Relaxed structures from a DFT study of SiHOCH3 adsorbed on Si-terminated HfSi(210) (axes b < c < a)

They can include metastable forms and reference structures, such as a clean host or a free molecule. Learned potentials proposed many of the starting structures, and made any amorphous part.

A slab (CH4Hf24OSi25), relaxed in rev-vdW-DF2 with the first 20 atoms held:
55
Lattice="11.48 0 0 -4.7718 9.3161 0 0 0 22.5" pbc="T T F"
Si 0.788 1.233 6
Si 4.815 4.577 6
Si -1.598 5.891 6
Si 2.429 9.235 6
Hf 9.566 1.217 6.156
Hf 3.223 2.393 6.156
Hf 7.18 5.875 6.156
Hf 0.837 7.051 6.156
Hf 6.514 2.595 6.669
Hf 0.172 3.771 6.669
Hf 4.129 7.253 6.669
Hf -2.214 8.428 6.669
Si 4.923 0.411 6.825
Si 8.95 3.754 6.825
Si 2.537 5.069 6.825
Si 6.564 8.412 6.825
Si 2.329 3.303 8.543
Si 7.395 4.618 8.543
Si -0.057 7.961 8.543
Si 5.009 9.276 8.543
Hf 0.748 1.103 8.75
Hf 2.303 9.271 8.749
Hf 4.683 4.614 8.76
Hf -1.647 5.761 8.764
Hf 9.181 2.488 9.245
Hf 1.639 6.014 9.227
Hf 4.019 1.337 9.259
Si 0.086 3.76 9.349
Hf 6.795 7.147 9.252
Si 6.448 2.524 9.351
Si 4.069 7.182 9.358
Si -2.308 8.412 9.38
Hf 2.238 3.363 11.221
Hf 7.385 4.517 11.188
Hf -0.128 7.943 11.171
Hf 5 9.178 11.18
Si -0.149 2.064 11.264
Si 4.976 3.313 11.339
Si 2.578 7.974 11.334
Si -2.53 6.725 11.36
Hf 6.808 1.246 11.609
Hf -0.781 4.746 11.63
Hf 4.355 5.889 11.627
Hf 1.59 0.072 11.79
Si 4.138 1.104 12.04
Si 9.08 2.546 12.07
Si 1.609 5.871 12.057
Si 6.647 7.176 12.062
Si 2.597 2.24 13.572
O 1.584 0.762 13.851
H -0.165 1.599 14.637
H 6.732 9.138 14.823
C 0.548 0.786 14.852
H 3.358 2.234 14.877
H 1.01 0.936 15.839

A slab (CH4Hf24OSi25), relaxed in rev-vdW-DF2 with the first 20 atoms held:
55
Lattice="11.48 0 0 -4.7718 9.3161 0 0 0 22.5" pbc="T T F"
Si 0.788 1.233 6
Si 4.815 4.577 6
Si -1.598 5.891 6
Si 2.429 9.235 6
Hf 9.566 1.217 6.156
Hf 3.223 2.393 6.156
Hf 7.18 5.875 6.156
Hf 0.837 7.051 6.156
Hf 6.514 2.595 6.669
Hf 0.172 3.771 6.669
Hf 4.129 7.253 6.669
Hf -2.214 8.428 6.669
Si 4.923 0.411 6.825
Si 8.95 3.754 6.825
Si 2.537 5.069 6.825
Si 6.564 8.412 6.825
Si 2.329 3.303 8.543
Si 7.395 4.618 8.543
Si -0.057 7.961 8.543
Si 5.009 9.276 8.543
Hf 2.304 9.27 8.748
Hf 0.748 1.103 8.75
Hf 4.682 4.612 8.76
Hf -1.646 5.761 8.765
Hf 9.181 2.489 9.241
Hf 1.639 6.011 9.229
Hf 6.793 7.144 9.249
Hf 4.02 1.335 9.259
Si 6.449 2.523 9.35
Si 0.086 3.758 9.352
Si 4.068 7.18 9.359
Si -2.309 8.41 9.38
Hf 2.234 3.342 11.226
Hf 7.386 4.519 11.186
Hf -0.128 7.943 11.171
Hf 4.997 9.179 11.181
Si -0.156 2.065 11.269
Si 4.978 3.31 11.338
Si 2.577 7.97 11.334
Si -2.533 6.731 11.364
Hf 6.811 1.243 11.605
Hf -0.786 4.748 11.631
Hf 4.354 5.885 11.629
Hf 1.589 0.086 11.771
Si 4.147 1.108 12.033
Si 9.08 2.546 12.071
Si 1.608 5.862 12.056
Si 6.645 7.18 12.058
Si 2.573 2.223 13.579
O 1.584 0.751 13.878
H 3.37 2.214 14.861
H -1.941 8.742 14.924
H -3.708 8.395 14.969
C -2.947 9.187 14.996
H 1.74 0.444 15.93

A slab (CH4Hf24OSi25), relaxed in rev-vdW-DF2 with the first 20 atoms held:
55
Lattice="11.48 0 0 -4.7718 9.3161 0 0 0 22.5" pbc="T T F"
Si 0.788 1.233 6
Si 4.815 4.577 6
Si -1.598 5.891 6
Si 2.429 9.235 6
Hf 9.566 1.217 6.156
Hf 3.223 2.393 6.156
Hf 7.18 5.875 6.156
Hf 0.837 7.051 6.156
Hf 6.514 2.595 6.669
Hf 0.172 3.771 6.669
Hf 4.129 7.253 6.669
Hf -2.214 8.428 6.669
Si 4.923 0.411 6.825
Si 8.95 3.754 6.825
Si 2.537 5.069 6.825
Si 6.564 8.412 6.825
Si 2.329 3.303 8.543
Si 7.395 4.618 8.543
Si -0.057 7.961 8.543
Si 5.009 9.276 8.543
Hf 2.301 9.271 8.748
Hf 0.741 1.103 8.755
Hf 4.686 4.613 8.752
Hf -1.647 5.766 8.766
Hf 4.026 1.336 9.24
Hf 9.18 2.491 9.243
Hf 1.64 5.994 9.242
Si 6.453 2.522 9.347
Si 0.078 3.76 9.346
Hf 6.797 7.154 9.262
Si 4.063 7.179 9.355
Si -2.305 8.423 9.378
Hf 2.248 3.344 11.179
Hf 7.401 4.495 11.176
Hf -0.138 8 11.186
Hf 4.981 9.176 11.239
Si -0.15 2.094 11.275
Si 4.964 3.322 11.339
Si 2.553 7.971 11.341
Si -2.498 6.731 11.351
Hf 6.754 1.244 11.619
Hf -0.794 4.732 11.629
Hf 4.321 5.883 11.619
Hf 1.596 0.101 11.761
Si 6.675 7.043 12.009
Si 4.019 1.201 12.054
Si 9.05 2.554 12.054
Si 1.594 5.849 12.071
Si 6.064 8.777 13.591
O 0.948 0.244 13.866
H 6.004 8.015 14.895
H 2.635 0.662 14.977
H -2.671 8.261 15.043
C -3.007 9.309 15.029
H 1.178 0.205 15.934

A slab (CH4Hf24OSi25), relaxed in rev-vdW-DF2 with the first 20 atoms held:
55
Lattice="11.48 0 0 -4.7718 9.3161 0 0 0 22.5" pbc="T T F"
Si 0.788 1.233 6
Si 4.815 4.577 6
Si -1.598 5.891 6
Si 2.429 9.235 6
Hf 9.566 1.217 6.156
Hf 3.223 2.393 6.156
Hf 7.18 5.875 6.156
Hf 0.837 7.051 6.156
Hf 6.514 2.595 6.669
Hf 0.172 3.771 6.669
Hf 4.129 7.253 6.669
Hf -2.214 8.428 6.669
Si 4.923 0.411 6.825
Si 8.95 3.754 6.825
Si 2.537 5.069 6.825
Si 6.564 8.412 6.825
Si 2.329 3.303 8.543
Si 7.395 4.618 8.543
Si -0.057 7.961 8.543
Si 5.009 9.276 8.543
Hf 2.301 9.27 8.749
Hf 0.733 1.114 8.759
Hf 4.684 4.614 8.753
Hf -1.653 5.766 8.775
Hf 4.032 1.345 9.238
Hf 9.182 2.479 9.23
Hf 1.639 5.992 9.242
Hf 6.803 7.144 9.257
Si -2.304 8.438 9.334
Si 6.453 2.521 9.354
Si 0.075 3.767 9.38
Si 4.067 7.183 9.352
Hf 2.244 3.341 11.184
Hf -0.14 8.004 11.179
Hf 4.978 9.2 11.173
Si 4.941 3.321 11.348
Hf 7.37 4.521 11.258
Si -2.536 6.781 11.281
Si 2.568 7.983 11.34
Si -0.144 2.089 11.354
Hf 1.593 0.096 11.624
Hf 6.728 1.237 11.621
Hf 4.359 5.903 11.626
Hf -0.795 4.76 11.764
Si 9.039 2.475 11.992
Si 6.633 7.258 12.033
Si 3.987 1.198 12.062
Si 1.627 5.862 12.059
Si 8.359 5.357 13.525
O -1.425 4.895 13.873
H -3.157 6.523 14.491
H -0.489 6.496 14.852
C -0.686 5.423 14.998
H 0.265 4.878 15.062
H -1.27 5.266 15.916

A slab (CH4Hf24OSi25), relaxed in rev-vdW-DF2 with the first 20 atoms held:
55
Lattice="11.48 0 0 -4.7718 9.3161 0 0 0 22.5" pbc="T T F"
Si 0.788 1.233 6
Si 4.815 4.577 6
Si -1.598 5.891 6
Si 2.429 9.235 6
Hf 9.566 1.217 6.156
Hf 3.223 2.393 6.156
Hf 7.18 5.875 6.156
Hf 0.837 7.051 6.156
Hf 6.514 2.595 6.669
Hf 0.172 3.771 6.669
Hf 4.129 7.253 6.669
Hf -2.214 8.428 6.669
Si 4.923 0.411 6.825
Si 8.95 3.754 6.825
Si 2.537 5.069 6.825
Si 6.564 8.412 6.825
Si 2.329 3.303 8.543
Si 7.395 4.618 8.543
Si -0.057 7.961 8.543
Si 5.009 9.276 8.543
Hf 2.297 9.28 8.745
Hf 0.738 1.109 8.76
Hf 4.685 4.614 8.758
Hf -1.649 5.766 8.755
Hf 1.644 5.994 9.232
Hf 4.039 1.335 9.255
Hf 9.172 2.483 9.251
Si 0.073 3.76 9.343
Hf 6.788 7.144 9.254
Si 4.063 7.187 9.349
Si 6.455 2.529 9.384
Si -2.315 8.419 9.351
Hf 2.227 3.379 11.17
Hf 7.374 4.534 11.192
Hf -0.159 7.994 11.228
Hf 4.993 9.189 11.184
Si -0.143 2.086 11.339
Si 4.967 3.351 11.347
Si -2.55 6.731 11.345
Si 2.576 7.965 11.268
Hf 1.558 0.071 11.626
Hf -0.787 4.752 11.623
Hf 4.345 5.909 11.622
Hf 6.755 1.236 11.759
Si 3.874 1.303 12.012
Si 9.059 2.562 12.058
Si 1.619 5.851 12.05
Si 6.644 7.195 12.078
Si 0.151 9.105 13.58
O 6.49 0.618 13.86
H 4.275 0.162 14.895
C 6.777 1.408 15.033
H 7.829 1.719 14.977
H 6.126 2.296 15.065
H 6.61 0.795 15.929
